Relaxed structures from a DFT study of Cu on Si's site at the Si core of the basal 30° Shockley partial in SiC (P63mc)

They can include metastable forms and reference structures, such as a clean host or a free molecule. Learned potentials proposed many of the starting structures, and made any amorphous part.

The defect in the dipole's cell (C448CuSi447, charge -2, net moment 1 μB), relaxed in r2SCAN:
896
Lattice="19.1785 -20.1684 -0.681 18.2296 20.1684 0.7312 0 0 12.3107" pbc="T T T"
C 20.706 -0.312 0.019
Si 11.87 0.265 0.049
Si 17.148 0.311 0.037
Si 20.822 -2.199 0.139
C 15.395 -0.33 0.091
C 17.272 -17.956 0.185
Si 20.833 -17.333 0.191
C 20.888 -15.443 0.245
C 20.896 -5.355 0.245
Si 19.108 -4.728 0.232
C 19.051 -2.834 0.163
C 24.422 -2.828 0.197
Si 15.493 -2.219 0.196
Si 26.214 -2.114 0.207
C 15.554 -15.433 0.28
Si 19.112 -14.81 0.255
C 19.142 -12.914 0.288
C 24.502 -12.929 0.313
Si 15.583 -12.289 0.323
Si 20.925 -12.29 0.29
C 15.594 -10.402 0.324
C 20.932 -10.4 0.302
Si 17.369 -9.772 0.302
Si 22.714 -9.763 0.323
C 17.362 -7.879 0.285
C 22.705 -7.865 0.318
Si 15.583 -7.261 0.299
Si 20.92 -7.243 0.285
C 15.562 -5.375 0.274
Si 13.783 -4.756 0.313
Si 24.468 -4.7 0.283
C 13.742 -2.862 0.278
Si 10.25 -2.319 0.338
C 13.808 -12.9 0.363
C 10.258 -10.389 0.428
C 26.288 -10.407 0.384
Si 12.037 -9.776 0.375
Si 28.07 -9.767 0.45
C 12.034 -7.891 0.357
Si 10.253 -7.287 0.418
Si 26.284 -7.209 0.392
C 10.249 -5.413 0.422
C 26.277 -5.308 0.361
C 28.066 -7.861 0.476
Si 8.479 -4.786 0.496
Si 29.886 -4.694 0.542
C 8.486 -2.906 0.535
C 31.67 -5.353 0.593
C 29.933 -2.815 0.605
Si 4.997 -2.222 0.649
Si 8.667 0.247 0.591
C 3.219 -2.845 0.663
Si 31.733 -2.174 0.682
C 5.074 -0.328 0.747
C 31.874 -0.287 0.834
Si 3.324 0.312 0.774
Si 30.086 0.35 0.83
Si 35.416 0.321 0.831
C 3.426 2.202 0.87
Si 7.05 2.787 0.936
C 8.848 2.114 0.989
C 30.216 2.252 1.015
Si 33.735 2.843 0.952
C 7.091 4.684 0.995
Si 5.303 5.338 0.962
Si 7.112 7.861 1.04
Si 28.476 2.954 1.11
Si 10.699 5.297 1.123
Si 32.014 5.372 1.065
C 10.691 7.21 1.124
C 28.499 4.838 1.177
Si 26.717 5.413 1.24
C 26.71 7.301 1.236
Si 12.473 7.854 1.206
Si 28.49 7.9 1.175
C 12.465 9.752 1.215
Si 24.928 10.397 1.229
C 24.928 12.281 1.224
Si 12.47 12.927 1.245
C 24.991 2.251 1.324
C 12.498 4.683 1.26
C 23.179 4.755 1.329
Si 16.08 5.349 1.33
Si 21.409 5.37 1.348
C 16.053 7.246 1.285
C 21.383 7.266 1.313
Si 17.83 7.876 1.306
Si 23.155 7.895 1.287
C 17.818 9.765 1.293
C 23.149 9.778 1.268
Si 14.248 10.391 1.261
Si 19.597 10.399 1.293
C 14.252 12.29 1.28
C 19.603 12.293 1.299
Si 17.826 12.916 1.307
Si 23.158 12.907 1.27
C 17.851 14.805 1.337
C 23.173 14.792 1.3
Si 16.076 15.441 1.335
Si 21.408 15.431 1.335
Si 25.072 0.342 1.443
C 14.341 2.189 1.426
C 19.706 2.215 1.436
Si 12.526 2.786 1.356
Si 17.923 2.836 1.432
Si 23.233 2.86 1.378
C 17.866 4.726 1.362
C 16.13 17.335 1.394
Si 17.917 17.965 1.413
Si 19.811 0.319 1.543
C 18.004 19.86 1.491
C 18.058 -0.322 1.581
C 23.32 -0.299 1.556
Si 14.454 0.298 1.604
C 19.933 -17.959 1.715
Si 18.164 -17.329 1.732
C 16.393 -2.846 1.735
C 21.724 -2.826 1.703
Si 18.152 -2.21 1.69
Si 23.504 -2.18 1.692
C 12.663 -0.352 1.696
C 18.217 -15.439 1.788
Si 16.445 -14.806 1.818
Si 21.792 -14.816 1.794
C 21.819 -12.917 1.826
Si 18.251 -12.29 1.832
Si 23.606 -12.294 1.849
C 18.261 -10.401 1.839
Si 20.039 -9.768 1.838
C 14.695 -7.879 1.847
C 20.031 -7.873 1.826
Si 18.249 -7.252 1.818
C 18.225 -5.365 1.783
C 23.577 -5.346 1.826
Si 16.443 -4.739 1.795
Si 21.783 -4.717 1.779
C 27.196 -2.739 1.828
Si 12.829 -2.235 1.809
C 16.473 -12.911 1.852
Si 12.925 -12.275 1.914
C 12.93 -10.394 1.906
C 23.61 -10.399 1.869
Si 14.703 -9.771 1.866
Si 25.394 -9.76 1.914
C 25.387 -7.853 1.921
Si 12.914 -7.267 1.884
Si 23.597 -7.232 1.864
C 12.894 -5.379 1.868
Si 11.114 -4.759 1.944
Si 27.183 -4.652 1.907
Si 9.365 -9.777 1.975
C 9.362 -7.897 1.962
Si 7.589 -7.278 2.022
Si 28.962 -7.222 2.033
C 7.598 -5.4 2.045
C 28.969 -5.326 2.05
C 11.067 -2.832 1.951
Si 5.838 -4.751 2.104
Si 7.665 -2.26 2.116
Si 29.028 -2.15 2.12
Si 32.575 -4.715 2.153
C 5.876 -2.856 2.162
C 32.629 -2.822 2.218
Si 2.345 -2.209 2.213
C 7.827 -0.368 2.195
Si 34.423 -2.197 2.259
C 2.421 -0.314 2.29
Si 0.665 0.319 2.311
Si 6.025 0.287 2.275
Si 27.577 0.549 2.311
C 29.229 -0.282 2.404
C 34.521 -0.304 2.36
Si 32.75 0.331 2.382
C 6.126 2.174 2.443
Si 4.343 2.819 2.426
C 32.849 2.223 2.489
Si 31.088 2.859 2.546
C 4.395 4.712 2.485
Si 9.782 2.727 2.62
C 9.792 4.644 2.625
C 31.13 4.755 2.612
Si 8.001 5.309 2.558
C 8.008 7.22 2.584
C 27.611 2.363 2.694
Si 29.371 5.419 2.694
C 29.381 7.303 2.709
Si 9.793 7.85 2.652
C 9.787 9.753 2.679
Si 11.569 10.394 2.745
Si 25.851 2.912 2.821
C 25.827 4.793 2.803
Si 13.397 5.329 2.801
Si 24.059 5.393 2.848
C 13.376 7.23 2.761
C 24.043 7.284 2.824
Si 15.155 7.866 2.812
Si 20.496 7.883 2.849
Si 25.821 7.899 2.778
C 15.144 9.759 2.807
C 20.486 9.771 2.831
C 25.815 9.778 2.76
Si 16.925 10.395 2.829
Si 22.263 10.401 2.811
C 11.568 12.298 2.77
C 16.931 12.291 2.841
C 22.267 12.291 2.812
Si 15.15 12.919 2.828
Si 20.494 12.915 2.839
C 11.608 2.135 2.898
C 22.353 2.23 2.941
C 15.192 4.713 2.87
C 20.526 4.737 2.899
Si 18.749 5.36 2.894
C 18.721 7.255 2.853
C 15.176 14.809 2.858
C 20.516 14.802 2.868
Si 18.746 15.437 2.885
C 18.795 17.33 2.941
C 26.034 -0.256 3.021
C 17.038 2.206 2.981
Si 15.242 2.823 2.954
Si 20.581 2.845 2.96
C 15.404 -0.334 3.136
C 20.689 -0.312 3.108
Si 17.152 0.31 3.095
Si 22.441 0.332 3.061
C 19.047 -2.835 3.245
Si 20.815 -2.198 3.22
C 17.272 -17.955 3.262
Si 20.835 -17.333 3.266
C 20.89 -15.443 3.322
Si 19.113 -14.81 3.332
C 15.563 -5.375 3.348
C 20.894 -5.356 3.326
Si 19.106 -4.728 3.312
C 13.742 -2.866 3.334
C 24.44 -2.794 3.27
Si 15.493 -2.222 3.261
Si 26.23 -2.116 3.285
Si 11.793 0.254 3.297
C 15.556 -15.432 3.357
C 13.81 -12.901 3.441
C 19.142 -12.913 3.365
C 24.5 -12.926 3.39
Si 15.585 -12.289 3.399
Si 20.925 -12.29 3.367
C 15.594 -10.402 3.399
C 20.932 -10.4 3.38
Si 17.369 -9.772 3.379
Si 22.714 -9.764 3.402
C 12.033 -7.891 3.434
C 17.363 -7.879 3.362
C 22.704 -7.867 3.398
Si 15.584 -7.261 3.377
Si 20.919 -7.244 3.364
C 26.278 -5.307 3.44
Si 13.784 -4.758 3.385
Si 24.476 -4.69 3.359
C 10.256 -10.386 3.507
C 26.288 -10.407 3.462
Si 12.037 -9.775 3.451
Si 28.07 -9.767 3.528
Si 10.253 -7.288 3.486
Si 26.283 -7.21 3.47
C 10.248 -5.415 3.493
C 28.065 -7.86 3.554
Si 8.476 -4.792 3.585
Si 29.885 -4.69 3.618
C 8.474 -2.917 3.646
Si 10.229 -2.317 3.598
C 31.668 -5.348 3.669
C 3.22 -2.844 3.734
C 29.927 -2.795 3.68
Si 4.998 -2.222 3.718
Si 31.736 -2.181 3.76
C 5.084 -0.327 3.79
Si 3.329 0.311 3.83
Si 8.594 0.262 3.841
C 31.842 -0.288 3.912
Si 35.419 0.322 3.905
C 3.429 2.201 3.945
Si 30.069 0.359 3.966
Si 7.036 2.802 4.021
Si 33.736 2.845 4.028
Si 5.3 5.343 4.041
C 8.813 2.138 4.085
C 30.201 2.245 4.095
C 7.083 4.694 4.074
Si 32.017 5.373 4.141
Si 7.111 7.86 4.117
C 10.219 -0.507 4.16
Si 28.464 2.918 4.217
C 28.487 4.802 4.244
Si 10.701 5.297 4.197
C 10.691 7.21 4.2
C 12.504 4.688 4.331
Si 26.714 5.409 4.32
C 26.711 7.296 4.312
Si 12.474 7.853 4.283
Si 28.489 7.905 4.252
C 12.465 9.752 4.293
C 23.15 9.777 4.345
Si 14.248 10.392 4.339
Si 24.928 10.398 4.306
C 24.929 12.282 4.3
Si 12.468 12.928 4.323
Si 23.158 12.908 4.346
C 24.996 2.26 4.4
Si 12.539 2.796 4.428
C 17.864 4.725 4.441
C 23.182 4.754 4.405
Si 16.078 5.348 4.409
Si 21.409 5.37 4.425
C 16.052 7.245 4.363
C 21.384 7.265 4.39
Si 17.829 7.875 4.384
Si 23.157 7.894 4.364
C 17.818 9.765 4.371
Si 19.597 10.398 4.371
C 14.252 12.291 4.358
C 19.603 12.292 4.377
Si 17.826 12.916 4.385
C 17.852 14.805 4.415
C 23.174 14.793 4.373
Si 16.077 15.441 4.411
Si 21.409 15.431 4.41
Si 25.113 0.365 4.516
C 14.358 2.191 4.498
C 19.702 2.215 4.516
Si 17.919 2.834 4.512
Si 23.228 2.861 4.455
C 16.132 17.334 4.47
Si 17.919 17.965 4.49
C 23.356 -0.29 4.605
Si 19.797 0.319 4.626
C 18.005 19.86 4.569
C 18.038 -0.32 4.664
Si 14.539 0.297 4.666
C 19.936 -17.96 4.792
Si 18.167 -17.33 4.808
C 16.381 -2.842 4.815
C 21.73 -2.821 4.778
Si 18.144 -2.209 4.77
Si 23.507 -2.173 4.77
C 12.848 -0.366 4.753
C 18.219 -15.438 4.866
Si 16.446 -14.805 4.896
Si 21.789 -14.812 4.872
C 16.473 -12.91 4.929
C 21.818 -12.915 4.904
Si 18.252 -12.29 4.91
Si 23.606 -12.294 4.928
C 18.26 -10.401 4.917
C 23.61 -10.399 4.947
Si 14.707 -9.777 4.944
Si 20.039 -9.768 4.916
C 14.706 -7.892 4.925
C 20.029 -7.873 4.904
Si 18.247 -7.252 4.896
Si 23.597 -7.23 4.939
C 12.928 -5.418 4.946
C 18.221 -5.364 4.862
C 23.58 -5.338 4.899
Si 16.437 -4.737 4.873
Si 21.784 -4.715 4.856
C 27.193 -2.734 4.906
Si 12.875 -2.261 4.883
Si 12.925 -12.276 4.989
C 12.929 -10.394 4.983
Si 25.394 -9.759 4.992
C 9.364 -7.889 5.041
C 25.387 -7.852 4.999
Si 12.93 -7.287 4.961
Si 11.154 -4.838 5.019
Si 27.184 -4.654 4.984
C 11.167 -3.008 5.021
Si 9.366 -9.771 5.053
Si 7.588 -7.279 5.102
Si 28.963 -7.221 5.109
C 7.59 -5.405 5.125
C 28.971 -5.322 5.125
Si 5.828 -4.757 5.183
Si 32.577 -4.718 5.23
C 5.843 -2.869 5.242
Si 7.601 -2.252 5.198
Si 29.018 -2.142 5.214
C 32.634 -2.825 5.291
Si 2.353 -2.209 5.29
Si 34.428 -2.198 5.334
C 7.615 -0.358 5.295
C 2.441 -0.314 5.365
C 34.525 -0.304 5.427
Si 0.676 0.318 5.386
Si 5.929 0.303 5.367
C 29.157 -0.258 5.498
Si 32.762 0.333 5.45
C 6.102 2.188 5.523
Si 4.333 2.831 5.507
C 32.849 2.224 5.561
Si 31.09 2.862 5.628
C 4.389 4.719 5.563
Si 8.003 5.31 5.635
Si 9.801 2.74 5.687
C 9.798 4.652 5.702
C 31.129 4.754 5.685
C 8.009 7.22 5.662
Si 9.793 7.849 5.73
C 27.592 2.372 5.78
Si 29.37 5.416 5.761
C 13.374 7.228 5.84
C 29.38 7.298 5.778
C 9.787 9.752 5.756
C 25.816 9.78 5.837
Si 11.569 10.394 5.822
C 11.568 12.299 5.847
C 10.245 -0.515 5.9
Si 25.839 2.923 5.908
C 25.824 4.798 5.883
Si 13.395 5.326 5.882
Si 24.056 5.396 5.928
C 18.722 7.255 5.93
C 24.043 7.285 5.902
Si 15.155 7.866 5.89
Si 20.497 7.883 5.926
Si 25.821 7.9 5.857
C 15.143 9.758 5.884
C 20.486 9.771 5.909
Si 16.925 10.395 5.907
Si 22.264 10.401 5.889
C 16.931 12.291 5.919
C 22.268 12.292 5.889
Si 15.15 12.918 5.906
Si 20.495 12.915 5.916
C 15.177 14.807 5.935
C 20.518 14.803 5.946
C 11.638 2.154 5.957
C 22.361 2.23 6.019
Si 15.238 2.822 6.035
Si 20.584 2.845 6.039
C 15.19 4.712 5.951
C 20.529 4.736 5.976
Si 18.75 5.359 5.971
Si 18.748 15.437 5.962
C 18.799 17.331 6.018
C 25.944 -0.285 6.069
Si 22.463 0.334 6.131
C 17.035 2.206 6.064
C 15.394 -0.33 6.247
C 20.706 -0.311 6.177
Si 11.869 0.265 6.204
Si 17.147 0.311 6.194
Si 27.589 0.553 6.155
C 17.273 -17.955 6.336
Si 20.834 -17.333 6.346
C 19.05 -2.834 6.319
C 24.429 -2.802 6.349
Si 20.82 -2.198 6.297
C 15.556 -15.431 6.432
C 20.889 -15.443 6.401
Si 19.112 -14.81 6.411
C 19.142 -12.913 6.443
Si 20.925 -12.29 6.445
C 17.362 -7.879 6.441
Si 20.919 -7.243 6.441
C 15.562 -5.375 6.429
C 20.895 -5.354 6.402
Si 19.107 -4.728 6.388
Si 24.473 -4.694 6.438
C 13.741 -2.862 6.433
Si 15.492 -2.219 6.352
Si 26.211 -2.135 6.365
C 13.809 -12.9 6.516
C 24.502 -12.929 6.468
Si 15.585 -12.289 6.477
C 15.594 -10.402 6.479
C 20.932 -10.399 6.458
C 26.288 -10.406 6.539
Si 12.037 -9.775 6.531
Si 17.369 -9.772 6.457
Si 22.714 -9.762 6.479
C 12.033 -7.891 6.512
C 22.705 -7.863 6.475
Si 15.583 -7.261 6.455
Si 26.284 -7.209 6.549
C 26.278 -5.303 6.517
Si 13.783 -4.756 6.468
Si 10.25 -2.319 6.493
C 10.257 -10.388 6.582
Si 28.07 -9.767 6.605
C 28.066 -7.859 6.63
Si 10.253 -7.287 6.573
C 10.249 -5.413 6.577
C 31.672 -5.351 6.747
Si 8.479 -4.786 6.651
Si 29.891 -4.695 6.695
C 8.486 -2.906 6.69
C 29.939 -2.802 6.748
Si 8.667 0.247 6.747
C 3.219 -2.845 6.818
Si 4.997 -2.222 6.804
Si 31.751 -2.188 6.836
C 5.074 -0.328 6.902
Si 3.324 0.312 6.929
C 31.886 -0.295 6.974
Si 30.142 0.344 7.048
Si 35.423 0.322 6.979
C 3.426 2.202 7.025
C 8.848 2.114 7.144
Si 7.05 2.787 7.092
Si 33.738 2.846 7.105
C 7.091 4.684 7.15
Si 5.303 5.338 7.118
C 30.207 2.245 7.17
Si 32.017 5.374 7.219
Si 7.112 7.861 7.195
Si 28.48 2.967 7.302
C 28.495 4.829 7.317
Si 10.699 5.297 7.278
C 10.691 7.21 7.279
Si 28.49 7.903 7.328
C 12.498 4.683 7.415
Si 26.714 5.414 7.403
C 16.053 7.245 7.44
C 26.711 7.298 7.39
Si 12.473 7.854 7.361
Si 23.158 7.893 7.444
C 12.465 9.752 7.37
C 17.818 9.765 7.448
C 23.15 9.776 7.423
Si 14.248 10.391 7.416
Si 19.597 10.398 7.449
Si 24.928 10.397 7.384
C 14.253 12.29 7.435
C 24.928 12.281 7.379
Si 12.47 12.927 7.401
Si 23.158 12.907 7.425
C 25.002 2.252 7.485
Si 12.526 2.786 7.511
Si 23.232 2.86 7.54
C 17.866 4.726 7.518
C 23.185 4.753 7.485
Si 16.08 5.349 7.486
Si 21.41 5.369 7.504
C 21.385 7.264 7.468
Si 17.83 7.875 7.462
C 19.603 12.293 7.454
Si 17.826 12.916 7.462
C 17.852 14.805 7.491
C 23.173 14.792 7.455
Si 16.078 15.441 7.489
Si 21.408 15.431 7.491
C 16.133 17.334 7.546
Si 25.085 0.349 7.624
C 14.341 2.19 7.582
C 19.707 2.216 7.592
Si 17.923 2.836 7.589
Si 17.92 17.965 7.566
C 18.007 19.86 7.641
C 18.059 -0.321 7.737
C 23.345 -0.297 7.698
Si 19.812 0.32 7.702
Si 18.153 -2.209 7.847
Si 14.454 0.298 7.76
C 19.932 -17.959 7.87
Si 18.164 -17.33 7.887
C 18.217 -15.439 7.943
Si 21.792 -14.816 7.949
C 18.225 -5.364 7.939
Si 21.784 -4.716 7.935
C 16.393 -2.846 7.891
C 21.729 -2.823 7.857
Si 23.507 -2.179 7.859
C 12.663 -0.352 7.852
Si 16.444 -14.806 7.974
C 16.473 -12.911 8.007
C 21.82 -12.917 7.982
Si 18.251 -12.29 7.987
Si 23.606 -12.294 8.005
C 18.261 -10.402 7.994
C 23.61 -10.399 8.024
Si 14.703 -9.771 8.022
Si 20.039 -9.768 7.994
C 14.695 -7.879 8.003
C 20.03 -7.873 7.981
Si 12.914 -7.267 8.039
Si 18.249 -7.252 7.973
Si 23.598 -7.228 8.019
C 12.894 -5.379 8.024
C 23.58 -5.337 7.979
Si 16.443 -4.739 7.95
C 27.207 -2.723 7.98
Si 12.829 -2.234 7.965
Si 12.925 -12.275 8.066
C 12.93 -10.394 8.061
Si 9.365 -9.777 8.131
Si 25.394 -9.759 8.069
C 9.362 -7.898 8.118
C 25.387 -7.851 8.076
Si 11.114 -4.759 8.1
Si 27.19 -4.65 8.064
C 11.067 -2.832 8.107
Si 7.589 -7.278 8.178
Si 28.963 -7.222 8.187
C 7.597 -5.4 8.2
C 28.974 -5.325 8.201
Si 5.838 -4.751 8.26
Si 32.578 -4.718 8.311
C 5.876 -2.856 8.317
Si 7.664 -2.26 8.272
Si 29.058 -2.157 8.298
C 32.636 -2.826 8.372
Si 2.345 -2.209 8.368
Si 34.429 -2.198 8.413
C 7.827 -0.368 8.35
C 2.42 -0.314 8.445
Si 6.025 0.287 8.431
C 34.538 -0.305 8.503
Si 0.665 0.318 8.465
Si 32.777 0.332 8.536
Si 27.652 0.548 8.533
C 29.296 -0.296 8.588
C 6.126 2.174 8.598
C 32.854 2.224 8.636
Si 4.343 2.819 8.582
C 4.395 4.712 8.64
Si 31.093 2.861 8.716
Si 8.001 5.309 8.714
C 8.008 7.22 8.739
Si 9.782 2.727 8.775
C 9.792 4.644 8.781
C 31.132 4.757 8.761
Si 29.373 5.422 8.848
Si 9.793 7.85 8.808
C 9.787 9.753 8.834
C 27.632 2.372 8.865
C 13.376 7.23 8.916
C 29.382 7.305 8.854
Si 25.822 7.899 8.937
C 25.816 9.778 8.915
Si 11.569 10.394 8.9
C 11.569 12.298 8.925
Si 25.864 2.907 9.001
C 15.192 4.713 9.025
C 25.832 4.789 8.96
Si 13.397 5.329 8.956
Si 18.75 5.359 9.049
Si 24.062 5.391 9.009
C 18.721 7.255 9.008
C 24.045 7.282 8.98
Si 15.156 7.866 8.967
Si 20.496 7.882 9.004
C 15.144 9.758 8.962
C 20.486 9.771 8.986
Si 16.926 10.395 8.984
Si 22.263 10.401 8.966
C 16.932 12.291 8.996
C 22.267 12.291 8.966
Si 15.151 12.917 8.984
Si 20.494 12.915 8.994
C 15.178 14.807 9.013
C 20.516 14.802 9.024
Si 18.746 15.437 9.04
C 11.607 2.135 9.053
C 17.038 2.206 9.136
C 22.36 2.23 9.098
Si 15.242 2.823 9.109
Si 20.586 2.844 9.117
C 20.528 4.736 9.054
C 18.794 17.33 9.096
C 26.065 -0.248 9.169
Si 22.46 0.333 9.224
C 15.404 -0.334 9.291
C 20.702 -0.311 9.258
Si 17.153 0.31 9.25
C 17.273 -17.956 9.416
Si 20.834 -17.334 9.422
C 19.05 -2.833 9.399
C 24.449 -2.788 9.426
Si 15.493 -2.222 9.417
Si 20.821 -2.197 9.378
C 15.555 -15.432 9.512
C 20.889 -15.443 9.478
Si 19.112 -14.81 9.488
C 19.142 -12.914 9.521
C 24.5 -12.926 9.546
Si 20.925 -12.291 9.522
C 20.932 -10.4 9.535
Si 17.369 -9.772 9.534
C 17.362 -7.879 9.517
Si 15.584 -7.261 9.532
Si 20.919 -7.243 9.519
C 15.563 -5.375 9.504
C 20.895 -5.355 9.48
Si 13.784 -4.758 9.541
Si 19.107 -4.727 9.467
Si 24.481 -4.686 9.517
C 13.743 -2.866 9.49
Si 26.247 -2.114 9.46
Si 11.793 0.254 9.452
C 13.809 -12.9 9.594
Si 15.584 -12.289 9.554
C 15.594 -10.402 9.554
C 26.288 -10.406 9.617
Si 12.037 -9.776 9.607
Si 22.714 -9.764 9.556
C 12.034 -7.891 9.589
C 22.704 -7.867 9.551
Si 10.253 -7.288 9.642
Si 26.285 -7.208 9.625
C 10.248 -5.415 9.648
C 26.281 -5.304 9.592
C 10.257 -10.388 9.661
Si 28.071 -9.767 9.683
C 28.066 -7.859 9.707
Si 8.476 -4.792 9.74
C 31.674 -5.355 9.826
Si 29.892 -4.698 9.776
C 8.474 -2.917 9.801
C 29.942 -2.822 9.832
Si 10.229 -2.317 9.754
C 3.22 -2.844 9.89
Si 4.998 -2.222 9.873
Si 31.744 -2.178 9.919
C 5.083 -0.327 9.945
C 31.904 -0.29 10.049
Si 3.327 0.311 9.986
Si 8.594 0.262 9.996
Si 35.421 0.321 10.063
C 3.428 2.201 10.1
Si 30.133 0.342 10.15
C 8.813 2.138 10.241
C 30.223 2.246 10.248
Si 7.036 2.802 10.177
Si 33.737 2.844 10.185
C 7.083 4.694 10.229
Si 5.299 5.343 10.196
C 10.218 -0.507 10.316
Si 32.015 5.373 10.298
Si 7.111 7.861 10.273
Si 28.479 2.921 10.411
C 28.499 4.82 10.386
Si 10.701 5.297 10.352
C 10.691 7.21 10.355
Si 12.474 7.853 10.439
Si 28.489 7.901 10.406
C 12.465 9.752 10.448
C 12.504 4.688 10.486
Si 26.72 5.405 10.485
C 16.052 7.245 10.518
C 21.384 7.265 10.545
C 26.711 7.296 10.468
Si 17.83 7.875 10.539
Si 23.156 7.895 10.521
C 17.818 9.765 10.526
C 23.149 9.778 10.499
Si 14.249 10.391 10.494
Si 19.597 10.398 10.526
Si 24.928 10.398 10.461
C 14.254 12.289 10.513
C 19.603 12.293 10.532
C 24.929 12.282 10.455
Si 12.471 12.925 10.479
Si 17.826 12.916 10.54
Si 23.158 12.908 10.501
C 23.174 14.792 10.528
C 25.007 2.26 10.561
Si 12.539 2.796 10.583
Si 23.243 2.858 10.616
C 17.865 4.725 10.596
C 23.183 4.754 10.562
Si 16.079 5.348 10.564
Si 21.411 5.369 10.581
C 17.852 14.805 10.57
Si 16.077 15.441 10.568
Si 21.408 15.431 10.566
C 16.131 17.335 10.627
Si 17.918 17.965 10.646
Si 25.167 0.365 10.725
C 14.358 2.191 10.653
C 19.704 2.215 10.67
Si 17.92 2.834 10.666
C 18.006 19.859 10.724
C 18.041 -0.32 10.816
C 23.373 -0.285 10.757
Si 14.539 0.297 10.822
Si 19.803 0.318 10.779
C 19.935 -17.96 10.948
C 21.735 -2.82 10.931
Si 18.146 -2.209 10.924
Si 23.521 -2.168 10.936
C 12.848 -0.366 10.908
Si 18.165 -17.331 10.966
C 18.217 -15.44 11.022
Si 21.788 -14.812 11.028
C 18.222 -5.364 11.016
C 23.58 -5.344 11.05
Si 16.438 -4.737 11.028
Si 21.788 -4.713 11.011
C 16.383 -2.842 10.969
Si 12.875 -2.261 11.038
Si 16.443 -14.807 11.052
C 16.472 -12.911 11.085
C 21.818 -12.915 11.06
Si 12.923 -12.277 11.145
Si 18.25 -12.291 11.065
Si 23.606 -12.294 11.083
C 12.93 -10.394 11.139
C 18.26 -10.402 11.072
C 23.61 -10.399 11.102
Si 14.707 -9.778 11.099
Si 20.038 -9.768 11.071
Si 25.394 -9.759 11.146
C 14.706 -7.892 11.08
C 20.029 -7.873 11.059
Si 12.931 -7.287 11.117
Si 18.247 -7.252 11.051
Si 23.598 -7.231 11.093
C 12.928 -5.418 11.101
Si 27.187 -4.645 11.142
C 27.202 -2.737 11.058
Si 9.366 -9.774 11.209
C 9.365 -7.89 11.196
C 25.388 -7.852 11.153
Si 11.154 -4.838 11.174
C 11.167 -3.008 11.176
Si 7.588 -7.28 11.257
Si 28.963 -7.221 11.266
C 7.59 -5.405 11.281
C 28.972 -5.327 11.281
Si 5.828 -4.757 11.338
Si 32.575 -4.717 11.388
C 5.843 -2.87 11.397
Si 7.601 -2.252 11.354
Si 2.352 -2.209 11.446
Si 29.043 -2.113 11.366
C 32.632 -2.825 11.452
Si 34.424 -2.197 11.493
C 7.615 -0.358 11.45
C 2.439 -0.314 11.522
Si 0.673 0.317 11.544
Si 5.928 0.303 11.522
C 29.315 -0.324 11.603
C 34.531 -0.305 11.589
Si 32.765 0.328 11.617
C 6.101 2.188 11.678
C 32.855 2.223 11.718
Si 4.332 2.831 11.662
C 4.389 4.72 11.718
Si 9.801 2.74 11.843
Si 31.093 2.861 11.787
C 31.131 4.757 11.841
Si 8.003 5.31 11.79
C 8.009 7.22 11.817
C 27.616 2.469 11.932
C 9.798 4.652 11.857
Si 29.368 5.414 11.92
C 29.38 7.301 11.934
Si 9.793 7.85 11.885
C 9.787 9.752 11.912
C 25.813 4.809 12.04
Si 13.395 5.326 12.037
C 13.374 7.228 11.995
Si 15.155 7.865 12.045
Si 25.82 7.899 12.012
C 15.144 9.757 12.04
C 25.816 9.78 11.993
Si 11.569 10.394 11.978
Si 22.264 10.402 12.044
C 11.569 12.297 12.003
C 22.268 12.293 12.044
C 10.245 -0.515 12.055
C 11.639 2.154 12.113
Si 25.885 2.912 12.066
C 15.19 4.712 12.106
C 20.528 4.736 12.131
Si 18.751 5.359 12.126
Si 24.057 5.4 12.085
C 18.722 7.255 12.085
C 24.038 7.291 12.058
Si 20.496 7.883 12.082
C 20.486 9.771 12.064
Si 16.925 10.395 12.062
C 16.931 12.291 12.074
Si 15.15 12.918 12.062
Si 20.495 12.915 12.072
C 15.177 14.808 12.091
C 20.517 14.803 12.101
Si 18.747 15.437 12.118
Cu 27.603 0.508 12.238
C 17.035 2.206 12.218
C 22.359 2.229 12.172
Si 15.239 2.822 12.19
Si 20.587 2.844 12.192
C 18.798 17.331 12.175
C 25.863 -0.344 12.276
Si 22.469 0.33 12.285
